Relaxed surfaces of CrOCl (Pmmn)

Miller indices refer to the conventional cell with roughly a = 3.2 Å, b = 3.9 Å, c = 7.7 Å. A slab's termination, or an adsorbate's site, needn't be the most stable one. Unless it was free, the lattice is the bulk crystal's, which may come from another functional.

A (001) slab (4 Cl, 4 Cr and 4 O atoms, net moment 12 μB), relaxed in r2SCAN+rVV10+U:
12
Lattice="3.19 0 0 0 3.858 0 0 0 27.0514" pbc="T T F"
Cl 2.393 0.965 7.134
Cr 0.798 0.965 8.828
O 0.798 2.894 9.255
O 2.393 0.965 10.083
Cr 2.393 2.894 10.51
Cl 0.798 2.894 12.203
Cl 2.393 0.965 14.849
Cr 0.798 0.965 16.541
O 0.798 2.894 16.968
O 2.393 0.965 17.796
Cr 2.393 2.894 18.223
Cl 0.798 2.894 19.917
